Relaxed structures from a DFT study of amorphous VN

They can include metastable forms and reference structures, such as a clean host or a free molecule. Learned potentials proposed many of the starting structures, and made any amorphous part.

A host's cell (60 N and 60 V atoms), relaxed in r2SCAN with forces of up to 0.20 eV/Å left:
120
Lattice="10.6073 0.092 -0.1557 0.0899 10.3323 0.0897 -0.1539 0.0888 10.5858" pbc="T T T"
N 5.897 0.203 0.161
N 7.115 3 0.306
V 8.456 4.506 0.294
V 9.927 8.401 0.269
V 10.017 0.944 0.417
V 0.518 5.884 0.417
N 4.478 3.299 0.556
N 6.912 5.9 0.579
V 3.06 1.935 0.785
N 3.125 10.328 0.826
V 5.181 6.796 0.857
N 2.152 6.86 1.117
V 7.55 0.408 1.241
V 3.027 5.133 1.169
N 1.152 1.932 1.34
N 4.792 8.508 1.343
V 10.358 3.37 1.556
N 10.009 7.016 1.609
N 0.332 9.541 1.557
V 8.022 7.056 1.66
N 1.131 4.582 1.792
N 8.14 8.986 1.761
V 4.882 10.376 1.877
N 8.955 1.495 2.175
V 7.268 2.936 2.173
N 8.838 4.321 2.261
V 1.172 7.789 2.316
V 1.817 0.252 2.371
N 4.309 6.043 2.421
N 6.118 1.4 2.542
V 4.73 2.887 2.579
N 3.347 1.464 2.842
V 10.377 5.659 2.82
V 2.019 3.048 2.934
V 9.709 10.132 2.978
V 4.121 8.011 3.058
N 2.545 8.892 3.221
N 6.244 4.047 3.278
N 7.13 6.787 3.288
N 5.534 9.417 3.499
V 7.311 8.718 3.568
N 1.319 6.488 3.669
V 9.17 2.634 3.802
N 0.31 2.976 3.792
V 8.063 5.102 3.786
V 3.032 5.632 3.946
V 5.666 5.769 3.925
N 0.628 0.14 4.092
N 3.473 3.747 4.084
V 5.655 0.824 4.421
N 8.924 9.27 4.55
N 9.52 6.214 4.643
N 4.346 6.969 4.722
V 3.361 1.91 4.887
V 2.318 9.582 4.984
V 6.489 3.273 5.093
V 0.682 1.64 5.204
N 8.445 3.815 5.156
V 5.061 8.765 5.318
N 7.313 1.508 5.357
V 0.718 6.385 5.448
N 6.935 8.187 5.543
N 4.022 10.383 5.47
V 10.485 9.672 5.68
N 2.418 5.44 5.804
V 8.718 7.6 5.829
N 5.919 5.021 5.883
N 1.335 8.112 5.864
V 7.576 9.997 5.911
N 4.913 2.431 5.996
V 4.094 4.345 5.989
V 3.127 7.297 6.236
N 2.105 2.025 6.41
V 8.799 2.301 6.402
V 9.115 5.199 6.356
N 10.222 1.014 6.619
V 6.2 6.748 6.652
N 4.772 8.099 7.086
V 6.245 1.574 7.241
N 9.828 8.673 7.221
N 0.131 5.475 7.325
N 8.017 6.462 7.383
V 3.923 9.831 7.432
V 3.574 2.261 7.515
V 6.874 4.397 7.574
N 8.697 3.692 7.734
V 1.993 5.287 7.653
N 7.301 10.185 7.696
N 3.585 4.133 7.793
V 1.224 8.457 7.827
V 1.371 0.76 7.856
N 2.583 6.957 8.092
V 9.68 7.065 8.337
N 4.692 0.803 8.372
V 9.381 10.252 8.384
N 5.902 5.762 8.511
N 6.129 3.064 8.582
V 4.577 7.122 8.681
V 10.121 4.584 8.761
N 2.588 9.515 8.815
N 2.513 2.093 9.179
V 7.96 2.517 9.247
N 0.223 0.781 9.417
V 7.277 6.918 9.409
N 8.515 8.55 9.421
V 7.001 9.726 9.434
V 3.138 3.905 9.619
N 1.305 4.521 9.591
N 0.568 7.863 9.734
N 5.804 8.182 9.675
N 9.215 5.903 9.825
V 5.312 1.984 9.921
N 8.265 0.707 9.964
V 0.918 2.555 10.046
V 2.502 7.471 9.957
V 5.757 4.603 10.066
V 4.282 9.417 10.123
N 3.93 5.859 10.217
N 9.596 3.138 10.293
V 1.458 9.789 10.429

A host's cell (60 N and 60 V atoms), relaxed in r2SCAN with forces of up to 0.24 eV/Å left:
120
Lattice="10.6521 0.4206 0.1277 0.4235 10.559 -0.3005 0.1334 -0.2942 10.3451" pbc="T T T"
N 3.943 4.896 0.032
V 6.109 1.377 0.171
V 6.35 9.284 0.335
N 7.058 5.254 0.385
N 10.057 6.898 0.437
N 9.841 9.798 0.435
V 0.806 2.968 0.548
N 9.606 4.195 0.51
N 4.035 0.729 0.629
V 1.921 0.8 0.702
N 1.363 4.852 0.702
N 10.57 1.514 0.829
N 7.688 7.956 0.756
V 3.736 9.153 0.89
V 7.622 3.615 1.228
N 2.838 7.425 1.213
V 8.635 1.15 1.344
V 5.333 4.859 1.295
N 7.39 10.684 1.329
N 5.762 2.986 1.497
V 2.9 5.556 1.642
V 10.221 5.453 1.686
V 4.081 2.154 1.854
N 2.126 2.422 1.938
V 8.752 9.218 1.936
V 7.474 6.392 2.014
N 5.291 9.136 2.007
N 2.438 10.058 2.011
V 11.086 10.532 1.972
V 4.657 7.312 2.443
N 10.58 8.808 2.631
N 8.336 2.529 2.675
N 4.425 5.301 2.873
V 1.758 7.884 2.915
N 9.049 6.228 3.096
V 6.634 10.248 3.073
N 4.717 1.112 3.238
V 1.848 1.094 3.34
V 6.335 2.252 3.283
V 1.869 3.764 3.348
N 1.598 5.915 3.28
N 10.584 4.233 3.352
N 6.383 7.099 3.423
V 4.101 9.7 3.49
N 0.1 0.923 3.733
V 8.694 4.249 3.689
N 8.145 9.077 3.803
N 3.63 7.868 4.046
V 6.028 5.274 4.139
V 8.841 1.454 4.224
V 10.569 6.077 4.346
V 3.278 5.86 4.353
N 5.658 3.371 4.521
N 1.32 8.882 4.5
V 10.023 9.162 4.544
V 7.977 7.226 4.607
N 7.031 0.939 4.672
V 3.881 2.124 4.683
N 5.529 9.67 4.793
N 2.717 0.542 4.9
N 3.006 3.921 4.91
V 10.815 3.083 5.049
V 5.451 7.713 5.102
N 7.666 5.261 5.158
N 8.841 2.986 5.326
N 9.84 7.479 5.485
V 7.293 9.613 5.471
V 0.776 0.108 5.613
N 9.855 10.722 5.613
N 4.984 5.867 5.673
V 2.545 8.239 5.757
V 6.545 2.22 6.011
N 10.666 4.952 6.008
V 4.677 4 6.115
N 2.13 6.431 6.107
V 4.226 10.462 6.14
N 4.794 1.66 6.356
V 1.848 4.593 6.434
N 7.011 7.873 6.377
N 0.865 2.007 6.522
V 8.944 4.503 6.484
N 4.258 8.301 6.735
V 6.691 5.922 6.785
V 9.558 1.833 6.931
N 2.239 9.961 6.855
V 8.844 7.802 7.033
N 6.373 3.969 7.249
V 3.847 6.356 7.318
N 7.623 1.424 7.423
N 3.411 4.311 7.628
V 1.056 7.002 7.744
V 8.807 10.229 7.723
V 5.891 0.699 7.916
V 1.239 1.03 8.041
V 5.788 8.67 8.005
N 4.633 10.382 8.028
N 10.208 8.724 8.101
N 9.147 3.603 8.162
V 3.176 9.059 8.32
N 8.502 6.41 8.382
N 0.953 5.152 8.474
N 5.579 6.317 8.483
N 10.076 0.869 8.557
V 7.236 2.821 8.609
V 4.986 4.368 8.675
N 2.647 7.125 8.765
N 7.183 9.971 8.936
N 5.413 2.311 9.085
V 3.847 1.303 9.339
V 2.438 4.073 9.349
V 9.873 5.237 9.265
N 2.13 2.124 9.416
V 11 9.98 9.377
V 9.616 2.46 9.628
N 4.785 8.507 9.637
V 7.1 6.453 9.67
V 9.361 7.86 9.77
V 4.136 6.656 9.881
V 1.364 6.277 10.132
N 7.976 1.838 10.212

A host's cell (60 N and 60 V atoms), relaxed in r2SCAN with forces of up to 0.17 eV/Å left:
120
Lattice="10.7226 -0.0213 -0.0592 -0.0182 10.3417 -0.1182 -0.0576 -0.1146 10.7478" pbc="T T T"
N 4.527 0.852 0.019
V 9.14 4.081 0.019
N 1.512 7.48 -0.044
V 10.684 8.54 0.158
V 1.063 4.283 0.3
N 1.63 2.471 0.484
N 0.196 0.166 0.746
V 8.63 0.599 0.72
N 7.25 4.126 0.652
V 3.689 5.061 0.71
N 9.396 7.178 0.842
V 4.026 9.492 0.951
N 6.804 1.059 1.101
V 5.449 6.935 1.051
V 7.733 8.287 1.051
N 5.84 8.833 1.236
V 10.661 2.085 1.431
V 7.949 5.867 1.353
N 2.01 5.399 1.471
N 4.119 3.302 1.559
N 10.206 4.071 1.559
V 4.966 1.569 1.762
V 1.755 7.256 1.842
V 5.813 4.288 1.908
N 3.116 0.68 2.075
V 2.369 2.423 2.249
V 1.274 10.148 2.289
N 9.037 1.292 2.435
N 4.533 5.981 2.383
N 2.834 8.683 2.45
V 9.919 7.899 2.561
V 0.705 4.829 2.815
N 8.105 8.697 2.928
V 7.242 1.583 3.049
N 7.25 5.268 3.001
V 6.202 9.285 3.007
N 0.85 1.619 3.206
N 0.561 6.732 3.237
N 5.566 0.688 3.493
V 3.722 10.2 3.586
N 2.195 3.807 3.729
N 10.613 9.398 3.71
V 3.632 5.097 3.796
V 4.02 7.741 3.822
V 9.981 0.848 3.869
V 7.457 6.951 3.893
N 5.842 7.86 4.154
N 10.369 4.314 4.383
V 6.688 4.397 4.497
V 8.745 9.162 4.635
N 7.456 2.709 4.662
V 0.702 2.833 4.72
N 3.519 1.386 4.808
N 4.846 3.897 4.751
V 10.229 6.163 4.765
V 5.437 2.026 4.872
N 3.042 8.986 5.08
V 1.06 8.66 5.174
N 3.665 6.392 5.256
N 8.822 7.389 5.29
N 9.762 1.832 5.53
V 3.127 3.126 5.528
V 8.955 3.702 5.526
N 6.694 5.902 5.684
V 7.983 1.132 5.797
N 0.743 7.001 5.981
V 2.736 0.42 6.189
N 1.655 2.305 6.345
V 4.878 5.17 6.257
V 7.097 7.754 6.339
N 7.651 9.645 6.258
N 0.851 10.038 6.329
N 9.323 5.29 6.499
V 3.74 7.843 6.538
N 6.058 1.522 6.551
V 2.261 5.705 6.625
V 0.226 1.387 7.02
V 9.604 7.046 7.091
N 3.59 4.018 7.204
N 5.442 8.221 7.17
V 6.032 10.126 7.341
N 4.075 0.12 7.403
V 7.529 5.202 7.393
N 8.389 3.319 7.486
N 0.911 4.836 7.526
V 4.371 2.138 7.634
V 6.795 2.497 8.018
N 2.61 6.996 8.012
V 9.972 4.33 8.09
N 5.667 5.493 8.126
N 7.838 7.297 8.066
V 0.472 9.28 8.069
V 2.001 3.423 8.241
V 8.226 9.499 8.427
N 9.959 0.193 8.505
N 0.198 2.513 8.682
V 3.781 5.486 8.656
V 9.06 1.831 8.779
N 10.339 7.734 8.847
N 7.07 0.758 8.946
N 2.826 1.816 8.907
V 5.864 7.332 8.947
V 0.871 6.298 9.007
N 1.871 9.616 9.215
V 3.555 0.107 9.259
N 5.461 2.972 9.27
V 8.871 6.575 9.672
V 2.997 7.929 9.673
N 4.691 8.818 9.695
V 0.949 1.067 9.827
N 2.635 4.343 9.794
N 10.303 5.112 9.857
V 6.105 4.93 9.953
V 3.927 2.703 10.286
N 4.463 6.308 10.255
N 8.211 9.248 10.323
V 6.161 9.963 10.262
N 7.008 6.67 10.526
N 8.962 2.08 10.637
V 6.91 2.324 10.552

A host's cell (60 N and 60 V atoms), relaxed in r2SCAN with forces of up to 0.22 eV/Å left:
120
Lattice="10.5957 0.1087 -0.0787 0.108 10.6779 0.0284 -0.0774 0.0314 10.3782" pbc="T T T"
N 8.819 2.555 -0.026
V 6.476 8.074 0.103
N 8.691 5.479 0.164
N 9.929 10.261 0.31
N 2.221 9.396 0.567
V 3.962 2.51 0.663
N 5.597 3.63 0.893
V 4.258 5.396 0.85
N 0.472 4.391 1.025
N 8.172 8.19 0.962
V 0.908 0.368 1.057
N 6.826 1.144 1.197
N 0.255 7.403 1.248
N 5.375 9.26 1.2
N 5.925 6.456 1.255
V 3.669 10.398 1.337
V 8.816 0.995 1.369
N 3.246 6.99 1.437
V 9.039 4.081 1.46
N 3.073 4.079 1.644
N 2.457 1.397 1.754
V 7.856 6.576 1.799
V 9.84 9.123 1.915
N 10.341 1.831 2.018
V 1.214 2.988 2.084
V 1.766 8.183 2.126
V 4.777 7.723 2.166
V 6.532 2.665 2.424
V 0.584 5.789 2.484
V 6.178 10.705 2.68
N 9.425 5.786 2.809
N 8.728 10.393 2.919
N 0.923 9.824 2.965
N 8 3.695 3.117
N 4.276 10.698 3.187
V 2.316 0.473 3.487
V 3.291 3.906 3.516
N 7.148 6.534 3.642
V 10.194 0.615 3.706
N 5.198 3.688 3.661
N 1.073 4.125 3.65
N 1.514 7.061 3.794
N 6.706 1.433 3.961
V 6.746 4.774 4.05
N 4.626 7.649 4.018
V 4.706 1.701 4.078
V 9.72 4.274 4.115
N 2.821 2.197 4.218
N 6.6 9.509 4.243
V 8.884 6.839 4.434
N 9.743 2.323 4.567
V 8.613 9.439 4.633
V 0.777 8.795 4.668
V 4.634 9.506 4.692
N 3.392 5.272 4.77
V 7.807 2.674 4.901
V 2.947 7.289 4.914
V 6.431 7.752 4.918
V 1.068 2.602 4.981
V 1.469 5.088 5.365
V 6.571 0.349 5.481
N 10.054 5.535 5.502
N 10.228 10.536 5.516
N 9.853 8.128 5.571
N 2.637 9.226 5.587
N 4.712 0.565 5.745
V 4.796 4.364 5.796
N 6.796 4.145 5.858
V 3.207 1.947 6.131
N 7.613 6.889 6.181
V 9.617 1.585 6.349
N 2.137 6.599 6.51
N 7.88 9.723 6.532
V 1.419 10.589 6.475
N 7.704 1.623 6.561
N 1.764 3.471 6.562
N 5.361 8.429 6.56
V 10.43 4.256 6.931
V 9.288 6.783 7.033
V 3.973 9.798 7.035
N 4.569 2.977 7.07
N 4.776 5.65 7.139
V 9.773 9.401 7.073
V 6.452 2.849 7.34
V 6.814 5.52 7.445
V 1.951 8.274 7.395
N 2.691 0.808 7.558
V 7.241 8.219 7.65
N 8.787 5.073 7.765
N 9.985 2.543 7.907
V 7.485 0.26 7.968
V 4.807 7.282 7.971
V 1.324 2.179 8.157
V 1.834 5.756 8.15
N 0.791 9.688 8.173
N 9.137 7.99 8.515
V 4.233 1.684 8.558
V 4.472 4.306 8.645
N 3.506 8.706 8.582
N 6.129 1.379 8.73
N 6.517 4.064 8.781
N 0.592 4.491 8.886
N 6.385 6.847 8.952
N 1.139 7.162 9.079
N 6.727 9.539 9.142
V 9.344 4.062 9.174
V 2.37 10.383 9.183
V 9.657 1.22 9.338
N 2.99 2.964 9.251
N 3.302 5.639 9.507
N 0.984 1.238 9.755
V 8.555 9.242 9.755
V 2.851 7.536 9.954
N 3.911 0.654 10.116
V 6.697 2.613 10.137
V 0.557 8.676 10.059
V 2.091 4.209 10.24
V 10.488 6.01 10.181
V 5.749 0.14 10.301
V 6.641 5.231 10.323
